Relaxed structures from a DFT study of the Al adatom on Al-terminated D022 Al3Ti(001)

They can include metastable forms and reference structures, such as a clean host or a free molecule. Learned potentials proposed many of the starting structures, and made any amorphous part.

The clean face (8 Al and 2 Ti atoms), relaxed in r2SCAN with the first 4 atoms held:
10
Lattice="3.8247 0 0 0 3.8247 0 0 0 24" pbc="T T F"
Al 1.912 0 6.5
Al 0 1.912 6.5
Al 0 0 8.64
Ti 1.912 1.912 8.64
Al 1.912 0 10.762
Al 0 1.912 10.762
Al 1.912 1.912 12.833
Ti 0 0 12.915
Al 1.912 0 14.921
Al 0 1.912 14.921

A slab (64 Al and 16 Ti atoms), relaxed in r2SCAN with the first 32 atoms held:
80
Lattice="7.6493 -7.6493 0 7.6493 7.6493 0 0 0 24" pbc="T T F"
Al 7.649 -5.737 6.5
Al 5.737 -3.825 6.5
Al 9.562 -3.825 6.5
Al 3.825 -1.912 6.5
Al 7.649 -1.912 6.5
Al 11.474 -1.912 6.5
Al 1.912 0 6.5
Al 5.737 0 6.5
Al 9.562 0 6.5
Al 13.386 0 6.5
Al 3.825 1.912 6.5
Al 7.649 1.912 6.5
Al 11.474 1.912 6.5
Al 5.737 3.825 6.5
Al 9.562 3.825 6.5
Al 7.649 5.737 6.5
Ti 5.737 -5.737 8.64
Al 3.825 -3.825 8.64
Al 7.649 -3.825 8.64
Ti 1.912 -1.912 8.64
Ti 5.737 -1.912 8.64
Ti 9.562 -1.912 8.64
Al 0 0 8.64
Al 3.825 0 8.64
Al 7.649 0 8.64
Al 11.474 0 8.64
Ti 1.912 1.912 8.64
Ti 5.737 1.912 8.64
Ti 9.562 1.912 8.64
Al 3.825 3.825 8.64
Al 7.649 3.825 8.64
Ti 5.737 5.737 8.64
Al 7.649 -5.737 10.762
Al 5.737 -3.825 10.762
Al 9.562 -3.825 10.762
Al 3.825 -1.912 10.762
Al 7.649 -1.912 10.762
Al 11.474 -1.912 10.762
Al 1.912 0 10.762
Al 5.737 0 10.762
Al 9.562 0 10.762
Al 13.386 0 10.762
Al 3.825 1.912 10.762
Al 7.649 1.912 10.762
Al 11.474 1.912 10.762
Al 5.737 3.825 10.762
Al 9.562 3.825 10.762
Al 7.649 5.737 10.762
Al 5.737 -5.737 12.833
Al 1.912 -1.912 12.833
Al 5.737 -1.912 12.833
Al 9.562 -1.912 12.833
Al 1.912 1.912 12.833
Al 5.737 1.912 12.833
Al 9.562 1.912 12.833
Al 5.737 5.737 12.833
Ti 3.825 -3.825 12.914
Ti 7.649 -3.825 12.914
Ti 0 0 12.914
Ti 3.825 0 12.914
Ti 7.649 0 12.914
Ti 11.474 0 12.914
Ti 3.825 3.825 12.914
Ti 7.649 3.825 12.914
Al 7.649 -5.737 14.922
Al 5.737 -3.825 14.922
Al 9.562 -3.825 14.922
Al 3.825 -1.912 14.922
Al 7.649 -1.912 14.922
Al 11.474 -1.912 14.922
Al 1.912 0 14.922
Al 5.737 0 14.922
Al 9.562 0 14.922
Al 13.386 0 14.922
Al 3.825 1.912 14.922
Al 7.649 1.912 14.922
Al 11.474 1.912 14.922
Al 5.737 3.825 14.922
Al 9.562 3.825 14.922
Al 7.649 5.737 14.922

A slab (65 Al and 16 Ti atoms), relaxed in r2SCAN with the first 32 atoms held:
81
Lattice="7.6493 -7.6493 0 7.6493 7.6493 0 0 0 24" pbc="T T F"
Al 7.649 -5.737 6.5
Al 5.737 -3.825 6.5
Al 9.562 -3.825 6.5
Al 3.825 -1.912 6.5
Al 7.649 -1.912 6.5
Al 11.474 -1.912 6.5
Al 1.912 0 6.5
Al 5.737 0 6.5
Al 9.562 0 6.5
Al 13.386 0 6.5
Al 3.825 1.912 6.5
Al 7.649 1.912 6.5
Al 11.474 1.912 6.5
Al 5.737 3.825 6.5
Al 9.562 3.825 6.5
Al 7.649 5.737 6.5
Ti 5.737 -5.737 8.64
Al 3.825 -3.825 8.64
Al 7.649 -3.825 8.64
Ti 1.912 -1.912 8.64
Ti 5.737 -1.912 8.64
Ti 9.562 -1.912 8.64
Al 0 0 8.64
Al 3.825 0 8.64
Al 7.649 0 8.64
Al 11.474 0 8.64
Ti 1.912 1.912 8.64
Ti 5.737 1.912 8.64
Ti 9.562 1.912 8.64
Al 3.825 3.825 8.64
Al 7.649 3.825 8.64
Ti 5.737 5.737 8.64
Al 7.656 -5.737 10.781
Al 5.738 -3.826 10.759
Al 9.562 -3.832 10.781
Al 3.824 -1.911 10.759
Al 7.65 -1.913 10.759
Al 11.473 -1.913 10.759
Al 1.912 0.007 10.781
Al 5.736 0.001 10.759
Al 9.562 0 10.762
Al 13.387 0.001 10.759
Al 3.818 1.912 10.781
Al 7.649 1.912 10.762
Al 11.474 1.912 10.762
Al 5.736 3.824 10.759
Al 9.562 3.825 10.762
Al 7.65 5.738 10.759
Al 5.743 -5.737 12.848
Al 1.913 -1.906 12.847
Al 5.737 -1.912 12.828
Al 9.562 -1.918 12.848
Al 5.731 1.913 12.848
Al 5.737 5.737 12.828
Ti 7.648 -3.823 12.923
Ti 3.827 -0.002 12.922
Ti 7.651 0.002 12.902
Ti 11.472 0.002 12.902
Al 9.562 1.913 12.856
Ti 3.827 3.827 12.923
Ti 7.651 3.823 12.902
Ti 11.472 3.823 12.902
Ti 7.647 7.648 12.922
Al 1.913 1.912 13.028
Al 5.733 -3.81 14.901
Al 3.84 -1.916 14.901
Al 7.634 -1.908 14.901
Al 11.49 -1.908 14.901
Al 5.741 -0.015 14.901
Al 9.562 -0.009 14.931
Al 13.382 -0.015 14.901
Al 7.64 1.912 14.932
Al 11.484 1.913 14.932
Al 5.741 3.839 14.901
Al 9.561 3.835 14.932
Al 7.634 5.733 14.901
Al 1.913 -0.053 15.05
Al 7.596 -5.738 15.052
Al 9.562 -3.77 15.053
Al 3.878 1.912 15.051
Al 1.912 1.912 16.751

A slab (65 Al and 16 Ti atoms), relaxed in r2SCAN with the first 32 atoms held:
81
Lattice="7.6493 -7.6493 0 7.6493 7.6493 0 0 0 24" pbc="T T F"
Al 7.649 -5.737 6.5
Al 5.737 -3.825 6.5
Al 9.562 -3.825 6.5
Al 3.825 -1.912 6.5
Al 7.649 -1.912 6.5
Al 11.474 -1.912 6.5
Al 1.912 0 6.5
Al 5.737 0 6.5
Al 9.562 0 6.5
Al 13.386 0 6.5
Al 3.825 1.912 6.5
Al 7.649 1.912 6.5
Al 11.474 1.912 6.5
Al 5.737 3.825 6.5
Al 9.562 3.825 6.5
Al 7.649 5.737 6.5
Ti 5.737 -5.737 8.64
Al 3.825 -3.825 8.64
Al 7.649 -3.825 8.64
Ti 1.912 -1.912 8.64
Ti 5.737 -1.912 8.64
Ti 9.562 -1.912 8.64
Al 0 0 8.64
Al 3.825 0 8.64
Al 7.649 0 8.64
Al 11.474 0 8.64
Ti 1.912 1.912 8.64
Ti 5.737 1.912 8.64
Ti 9.562 1.912 8.64
Al 3.825 3.825 8.64
Al 7.649 3.825 8.64
Ti 5.737 5.737 8.64
Al 7.649 -5.734 10.774
Al 5.74 -3.824 10.775
Al 9.558 -3.825 10.774
Al 3.827 -1.915 10.762
Al 7.649 -1.916 10.774
Al 11.472 -1.915 10.762
Al 1.91 0.002 10.762
Al 5.74 -0.002 10.762
Al 9.559 -0.002 10.762
Al 13.389 0.002 10.762
Al 3.823 1.915 10.762
Al 7.649 1.914 10.764
Al 11.476 1.915 10.762
Al 5.739 3.825 10.764
Al 9.559 3.825 10.764
Al 7.649 5.735 10.764
Ti 7.649 -7.64 12.933
Ti 3.834 -3.824 12.933
Ti 7.649 -3.825 12.944
Ti 11.465 -3.825 12.933
Al 1.92 -1.905 12.854
Al 5.734 -1.909 12.874
Al 9.565 -1.91 12.874
Al 13.379 -1.905 12.854
Ti 3.825 0 12.857
Ti 7.65 -0.009 12.933
Ti 11.474 0 12.857
Al 1.915 1.909 12.874
Al 5.729 1.905 12.854
Al 9.57 1.905 12.854
Al 13.383 1.909 12.874
Ti 7.649 3.825 12.922
Al 3.827 -1.88 14.928
Al 11.473 -1.881 14.929
Al 1.944 0.001 14.928
Al 5.705 -0.001 14.929
Al 9.594 -0.003 14.928
Al 13.354 0.003 14.928
Al 3.822 1.88 14.928
Al 7.651 1.9 14.931
Al 11.475 1.881 14.929
Al 5.725 3.824 14.931
Al 9.574 3.826 14.931
Al 7.648 5.749 14.931
Al 7.651 -5.767 14.986
Al 5.707 -3.826 14.986
Al 9.592 -3.823 14.986
Al 7.647 -1.882 14.986
Al 7.649 -3.825 16.749
